Relaxed surfaces of Zr3GeN (Cmcm)

Miller indices refer to the conventional cell with roughly a = 3.5 Å, b = 11.2 Å, c = 8.7 Å. A slab's termination, or an adsorbate's site, needn't be the most stable one. Unless it was free, the lattice is the bulk crystal's, which may come from another functional.

A (130) slab with Cl added as an adsorbate (ClGe8N8Zr24), relaxed in RPBE with the first 20 atoms held:
41
Lattice="7.7224 0 0 0 8.7162 0 0 0 23.9515" pbc="T T F"
Ge 2.033 6.537 6.129
Zr 4.741 6.537 6.596
Zr 7.418 4.852 6.689
Zr 7.418 8.222 6.689
N 5.222 4.362 6.895
N 5.222 8.712 6.895
Ge 0.747 2.179 6.989
Zr 3.015 0.447 7.242
Zr 3.015 3.911 7.242
Zr 5.7 2.179 7.379
Ge 7.37 6.537 8.83
Zr 2.446 6.537 9.013
Zr 5.149 4.798 9.225
Zr 5.149 8.276 9.225
N 2.889 0.014 9.462
N 2.889 4.344 9.462
Zr 0.649 0.48 9.657
Zr 0.649 3.879 9.657
Zr 3.394 2.179 9.915
Ge 6.172 2.179 10.047
Ge 4.969 6.537 11.403
Zr 0.031 6.537 11.533
Zr 2.768 4.832 11.782
Zr 2.768 8.242 11.783
N 0.518 4.369 11.986
N 0.518 8.706 11.986
Zr 5.982 0.439 12.223
Zr 5.982 3.918 12.223
Zr 0.974 2.179 12.407
Ge 3.77 2.179 12.651
Zr 5.425 6.537 14.069
Zr 0.404 4.79 14.204
Zr 0.404 8.284 14.203
Ge 2.659 6.537 14.441
N 5.926 4.369 14.534
N 5.926 8.705 14.534
Zr 3.707 0.473 14.816
Zr 3.707 3.885 14.816
Zr 6.374 2.179 14.874
Ge 1.312 2.179 15.251
Cl 4.559 2.179 16.796

A (130) slab with Cl added as an adsorbate (ClGe8N8Zr24), relaxed in RPBE with the first 20 atoms held:
41
Lattice="7.7224 0 0 0 8.7162 0 0 0 23.9515" pbc="T T F"
Ge 2.033 6.537 6.129
Zr 4.741 6.537 6.596
Zr 7.418 4.852 6.689
Zr 7.418 8.222 6.689
N 5.222 4.362 6.895
N 5.222 8.712 6.895
Ge 0.747 2.179 6.989
Zr 3.015 0.447 7.242
Zr 3.015 3.911 7.242
Zr 5.7 2.179 7.379
Ge 7.37 6.537 8.83
Zr 2.446 6.537 9.013
Zr 5.149 4.798 9.225
Zr 5.149 8.276 9.225
N 2.889 0.014 9.462
N 2.889 4.344 9.462
Zr 0.649 0.48 9.657
Zr 0.649 3.879 9.657
Zr 3.394 2.179 9.915
Ge 6.172 2.179 10.047
Ge 4.979 6.537 11.433
Zr 0.027 6.537 11.563
Zr 2.763 4.833 11.783
Zr 2.763 8.241 11.783
N 0.526 4.372 12.009
N 0.526 8.703 12.009
Zr 5.996 0.443 12.23
Zr 5.996 3.915 12.23
Zr 0.976 2.179 12.423
Ge 3.763 2.179 12.6
Zr 5.456 6.537 14.146
Zr 0.406 4.81 14.262
Zr 0.407 8.263 14.262
Ge 2.698 6.537 14.353
N 5.868 0.069 14.515
N 5.868 4.289 14.515
Zr 3.707 0.499 14.733
Zr 3.707 3.859 14.732
Zr 6.393 2.179 14.852
Ge 1.381 2.179 15.295
Cl 7.264 6.537 16.165

A (130) slab with N added as an adsorbate (Ge8N9Zr24), relaxed in RPBE with the first 20 atoms held:
41
Lattice="7.7224 0 0 0 8.7162 0 0 0 23.9515" pbc="T T F"
Ge 2.033 6.537 6.129
Zr 4.741 6.537 6.596
Zr 7.418 4.852 6.689
Zr 7.418 8.222 6.689
N 5.222 4.362 6.895
N 5.222 8.712 6.895
Ge 0.747 2.179 6.989
Zr 3.015 0.447 7.242
Zr 3.015 3.911 7.242
Zr 5.7 2.179 7.379
Ge 7.37 6.537 8.83
Zr 2.446 6.537 9.013
Zr 5.149 4.798 9.225
Zr 5.149 8.276 9.225
N 2.889 0.014 9.462
N 2.889 4.344 9.462
Zr 0.649 0.48 9.657
Zr 0.649 3.879 9.657
Zr 3.394 2.179 9.915
Ge 6.172 2.179 10.047
Ge 4.973 6.537 11.41
Zr 0.023 6.537 11.54
Zr 2.759 4.848 11.757
Zr 2.759 8.226 11.757
N 0.514 4.365 11.996
N 0.514 8.709 11.996
Zr 5.976 0.455 12.241
Zr 5.976 3.903 12.241
Zr 0.954 2.179 12.418
Ge 3.733 2.179 12.632
Zr 5.437 6.537 14.059
Zr 0.42 4.784 14.22
Zr 0.42 8.29 14.22
Ge 2.651 6.537 14.448
N 5.949 4.377 14.499
N 5.949 8.697 14.499
Zr 3.759 0.546 14.885
Zr 3.759 3.811 14.885
Zr 6.337 2.179 14.96
Ge 1.275 2.179 15.262
N 4.457 2.179 15.893

A (130) slab with CO added as an adsorbate (CGe8N8OZr24), relaxed in RPBE with the first 20 atoms held:
42
Lattice="7.7224 0 0 0 8.7162 0 0 0 23.9515" pbc="T T F"
Ge 2.033 6.537 6.129
Zr 4.741 6.537 6.596
Zr 7.418 4.852 6.689
Zr 7.418 8.222 6.689
N 5.222 4.362 6.895
N 5.222 8.712 6.895
Ge 0.747 2.179 6.989
Zr 3.015 0.447 7.242
Zr 3.015 3.911 7.242
Zr 5.7 2.179 7.379
Ge 7.37 6.537 8.83
Zr 2.446 6.537 9.013
Zr 5.149 4.798 9.225
Zr 5.149 8.276 9.225
N 2.889 0.014 9.462
N 2.889 4.344 9.462
Zr 0.649 0.48 9.657
Zr 0.649 3.879 9.657
Zr 3.394 2.179 9.915
Ge 6.172 2.179 10.047
Ge 4.975 6.537 11.4
Zr 0.036 6.542 11.539
Zr 2.763 4.837 11.742
Zr 2.763 8.244 11.758
N 0.513 0.002 12
N 0.514 4.366 11.994
Zr 5.971 0.444 12.227
Zr 5.974 3.917 12.226
Zr 0.968 2.182 12.427
Ge 3.757 2.168 12.652
Zr 5.423 6.538 14.054
Zr 0.386 4.781 14.212
Zr 0.383 8.314 14.22
Ge 2.618 6.55 14.372
N 5.907 0.002 14.519
N 5.929 4.399 14.525
Zr 3.716 0.431 14.879
Zr 6.282 2.204 14.918
Zr 3.709 3.859 14.875
Ge 1.252 2.235 15.268
C 4.135 2.296 16.215
O 4.306 1.243 16.909
